Relaxed point defects in LaNi2Ir3 (P6/mmm)

Each is one defect in a periodic cell, named by the atoms that it adds and removes. Nearby atoms may have rearranged, and its site needn't be the most stable one. Unless it was free, the lattice is the bulk crystal's, which may come from another functional.

One La vacancy (Ir24La7Ni16), relaxed in PBEsol:
47
Lattice="-2.6182 4.5349 8.0444 2.6182 -4.5349 8.0444 10.4728 0 0" pbc="T T T"
La 5.236 0 0
Ir 2.593 0.005 2.04
Ir 7.88 -0.005 2.04
Ni 2.638 -1.5 4.022
La 0 0 3.996
La 5.236 0 4.022
Ni 7.834 1.5 4.022
Ni 7.842 -1.519 4.063
Ni 2.63 1.519 4.063
Ir 1.317 -2.281 6.002
Ir 3.919 -2.292 6.005
Ir -1.317 2.281 6.002
Ir 6.554 2.292 6.005
Ir 6.535 -2.273 6.066
Ir 9.17 -2.271 6.072
Ir 2.618 -0.007 6.072
Ir 7.855 0.007 6.072
Ir 1.303 2.271 6.072
Ir 3.937 2.273 6.066
Ni 5.097 -3.104 8.044
Ni 10.619 -3.107 8.044
Ni 2.617 -1.68 8.044
Ni 7.847 -1.516 8.044
La 0 0 8.044
La 5.236 0 8.044
Ni 2.626 1.516 8.044
Ni 7.856 1.68 8.044
Ni -0.147 3.107 8.044
Ni 5.376 3.104 8.044
Ir 6.535 -2.273 10.023
Ir 9.17 -2.271 10.016
Ir 2.618 -0.007 10.016
Ir 7.855 0.007 10.016
Ir 1.303 2.271 10.016
Ir 3.937 2.273 10.023
Ir 1.317 -2.281 10.087
Ir 3.919 -2.292 10.084
Ir -1.317 2.281 10.087
Ir 6.554 2.292 10.084
Ni 7.842 -1.519 12.026
Ni 2.63 1.519 12.026
Ni 2.638 -1.5 12.067
La 0 0 12.093
La 5.236 0 12.067
Ni 7.834 1.5 12.067
Ir 2.593 0.005 14.049
Ir 7.88 -0.005 14.049

One Ni vacancy (Ir24La8Ni15), relaxed in PBEsol:
47
Lattice="-2.6182 4.5349 8.0444 2.6182 -4.5349 8.0444 10.4728 0 0" pbc="T T T"
Ir 2.616 0 1.996
Ir 7.857 0 2.005
Ni 2.611 -1.516 4.01
Ni 7.857 -1.51 4.022
La 5.241 0.002 4.015
La 10.468 -0.003 4.022
Ni 2.587 1.494 4.022
Ni 7.889 1.531 4.013
Ir 1.326 -2.258 6.036
Ir 3.917 -2.258 6.02
Ir 6.543 -2.266 6.03
Ir 9.165 -2.265 6.039
Ir 2.621 -0.014 6.02
Ir 7.853 0.002 6.027
Ir 1.308 2.265 6.048
Ir 3.927 2.265 6.03
Ir 6.546 2.265 6.027
Ir 9.163 2.267 6.053
La 2.618 -4.463 8.044
La 7.858 -4.533 8.044
Ni 5.229 -3.012 8.044
Ni 10.48 -3.019 8.044
Ni 7.847 -1.502 8.044
La 0.062 -0.037 8.044
La 5.168 -0.039 8.044
Ni 2.624 1.499 8.044
Ni 7.841 1.504 8.044
Ni 0.001 3.024 8.044
Ni 5.241 3.012 8.044
Ir 9.165 -2.265 10.05
Ir 1.308 2.265 10.04
Ir 9.163 2.267 10.036
Ir 1.326 -2.258 10.053
Ir 3.917 -2.258 10.068
Ir 6.543 -2.266 10.059
Ir 2.621 -0.014 10.068
Ir 7.853 0.002 10.061
Ir 3.927 2.265 10.059
Ir 6.546 2.265 10.061
Ni 2.611 -1.516 12.079
Ni 7.857 -1.51 12.067
La 5.241 0.002 12.074
La 10.468 -0.003 12.067
Ni 2.587 1.494 12.067
Ni 7.889 1.531 12.076
Ir 2.616 0 14.093
Ir 7.857 0 14.084

One Ir vacancy (Ir23La8Ni16), relaxed in PBEsol:
47
Lattice="-2.6182 4.5349 8.0444 2.6182 -4.5349 8.0444 10.4728 0 0" pbc="T T T"
La 0 0.001 0.01
La 5.236 -0.001 0.01
Ir 7.855 0 2.011
Ni 2.629 -1.513 3.988
Ni 7.844 -1.514 4.026
La 0 0.001 4.012
La 5.236 -0.001 4.012
Ni 2.608 1.513 3.988
Ni 7.865 1.514 4.026
Ir 1.309 -2.264 6.02
Ir 3.927 -2.267 6.033
Ir 6.546 -2.271 6.046
Ir 9.164 -2.267 6.033
Ir 2.618 0 5.988
Ir 7.855 0 6.034
Ir -1.31 2.271 6.046
Ir 1.309 2.267 6.033
Ir 3.928 2.264 6.02
Ir 6.546 2.267 6.033
Ni 10.484 -3.021 8.041
Ni 2.615 -1.501 8.032
Ni 7.859 -1.513 8.041
La 5.237 0.012 8.025
La 10.472 -0.012 8.025
Ni 2.622 1.501 8.032
Ni 7.85 1.513 8.041
Ni 5.226 3.021 8.041
Ni 5.226 -3.022 8.078
Ni 0.01 3.022 8.078
Ir 1.319 -2.274 10.055
Ir 9.155 -2.28 10.055
Ir 3.963 -2.226 10.055
Ir 6.507 -2.233 10.055
Ir 2.618 0 10.055
Ir 7.855 0 10.055
Ir -1.27 2.233 10.055
Ir 1.273 2.226 10.055
Ir 3.917 2.274 10.055
Ir 6.554 2.28 10.055
Ni 2.615 -1.501 12.079
Ni 7.859 -1.513 12.07
La 5.237 0.012 12.086
La 10.472 -0.012 12.086
Ni 2.622 1.501 12.079
Ni 7.85 1.513 12.07
Ir 2.618 0 14.123
Ir 7.855 0 14.077
